Relaxed structures: CuFeCoGe2

In CuFeCoGe2, a fraction x of the Ge atoms was replaced by Sn. Every composition used one cell of 10 atoms with 4 of these sites, and the atoms and the lattice relaxed.

CuFeCoGe2 (Pmma), relaxed in vdW-DF2 (VASP):
{"group": "Pmma", "cell": {"a": 5.113, "b": 4.035, "c": 6.853}, "sites": [["Co", "2a", 0, 0, 0], ["Cu", "2d", 0, 0.5, 0.5], ["Fe", "2e", 0.25, 0, 0.6564], ["Ge", "2e", 0.25, 0, 0.3022], ["Ge", "2f", 0.25, 0.5, 0.8756]]}

CuFeCoGe2 (Pmma), relaxed in HSE06 (our DFT code):
{"group": "Pmma", "cell": {"a": 4.895, "b": 3.871, "c": 6.569}, "sites": [["Co", "2a", 0, 0, 0], ["Cu", "2d", 0, 0.5, 0.5], ["Fe", "2e", 0.25, 0, 0.654], ["Ge", "2e", 0.25, 0, 0.299], ["Ge", "2f", 0.25, 0.5, 0.8784]]}

Cu2Fe2Co2SnGe3 (Pmm2), spin-polarized, relaxed in r2SCAN (our DFT code) (doubtful):
{"group": "Pmm2", "cell": {"a": 3.785, "b": 5.124, "c": 7.025}, "sites": [["Co", "2g", 0, 0.2437, 0.9863], ["Cu", "2h", 0.5, 0.2459, 0.5141], ["Fe", "1a", 0, 0, 0.3401], ["Fe", "1b", 0, 0.5, 0.6706], ["Ge", "1a", 0, 0, 0.6964], ["Ge", "1c", 0.5, 0, 0.1095], ["Ge", "1d", 0.5, 0.5, 0.8885], ["Sn", "1b", 0, 0.5, 0.2942]]}

CuFeCoSnGe (Pmma), spin-polarized, relaxed in vdW-DF2 (VASP):
{"group": "Pmma", "cell": {"a": 5.404, "b": 3.872, "c": 7.559}, "sites": [["Co", "2a", 0, 0, 0], ["Cu", "2d", 0, 0.5, 0.5], ["Fe", "2e", 0.25, 0, 0.6718], ["Ge", "2f", 0.25, 0.5, 0.8855], ["Sn", "2e", 0.25, 0, 0.2999]]}

CuFeCoSnGe (Pmma), spin-polarized, relaxed in r2SCAN (our DFT code) (doubtful):
{"group": "Pmma", "cell": {"a": 5.224, "b": 3.743, "c": 7.306}, "sites": [["Co", "2a", 0, 0, 0], ["Cu", "2d", 0, 0.5, 0.5], ["Fe", "2e", 0.25, 0, 0.6723], ["Ge", "2f", 0.25, 0.5, 0.8923], ["Sn", "2e", 0.25, 0, 0.2983]]}

CuFeCoSnGe (Pmma), spin-polarized, relaxed in HSE06 (our DFT code) (doubtful):
{"group": "Pmma", "cell": {"a": 5.342, "b": 3.789, "c": 7.568}, "sites": [["Co", "2a", 0, 0, 0], ["Cu", "2d", 0, 0.5, 0.5], ["Fe", "2e", 0.25, 0, 0.675], ["Ge", "2f", 0.25, 0.5, 0.8831], ["Sn", "2e", 0.25, 0, 0.3058]]}

Cu2Fe2Co2Sn3Ge (Pmm2), spin-polarized, relaxed in r2SCAN (our DFT code) (doubtful):
{"group": "Pmm2", "cell": {"a": 3.914, "b": 5.253, "c": 7.303}, "sites": [["Co", "2g", 0, 0.238, 0.0096], ["Cu", "2h", 0.5, 0.2473, 0.4997], ["Fe", "1a", 0, 0, 0.3289], ["Fe", "1b", 0, 0.5, 0.6516], ["Ge", "1c", 0.5, 0, 0.114], ["Sn", "1a", 0, 0, 0.7027], ["Sn", "1b", 0, 0.5, 0.2976], ["Sn", "1d", 0.5, 0.5, 0.8866]]}

CuFeCoSn2 (Pmma), spin-polarized, relaxed in vdW-DF2 (VASP):
{"group": "Pmma", "cell": {"a": 5.431, "b": 4.226, "c": 7.536}, "sites": [["Co", "2a", 0, 0, 0], ["Cu", "2d", 0, 0.5, 0.5], ["Fe", "2e", 0.25, 0, 0.6496], ["Sn", "2e", 0.25, 0, 0.2991], ["Sn", "2f", 0.25, 0.5, 0.8737]]}

CuFeCoSn2 (Pmma), spin-polarized, relaxed in r2SCAN (our DFT code) (doubtful):
{"group": "Pmma", "cell": {"a": 5.204, "b": 4.221, "c": 7.245}, "sites": [["Co", "2a", 0, 0, 0], ["Cu", "2d", 0, 0.5, 0.5], ["Fe", "2e", 0.25, 0, 0.6547], ["Sn", "2e", 0.25, 0, 0.3023], ["Sn", "2f", 0.25, 0.5, 0.8716]]}

CuFeCoSn2 (Pmma), spin-polarized, relaxed in HSE06 (our DFT code) (doubtful):
{"group": "Pmma", "cell": {"a": 5.292, "b": 4.464, "c": 7.31}, "sites": [["Co", "2a", 0, 0, 0], ["Cu", "2d", 0, 0.5, 0.5], ["Fe", "2e", 0.25, 0, 0.6842], ["Sn", "2e", 0.25, 0, 0.3214], ["Sn", "2f", 0.25, 0.5, 0.8741]]}
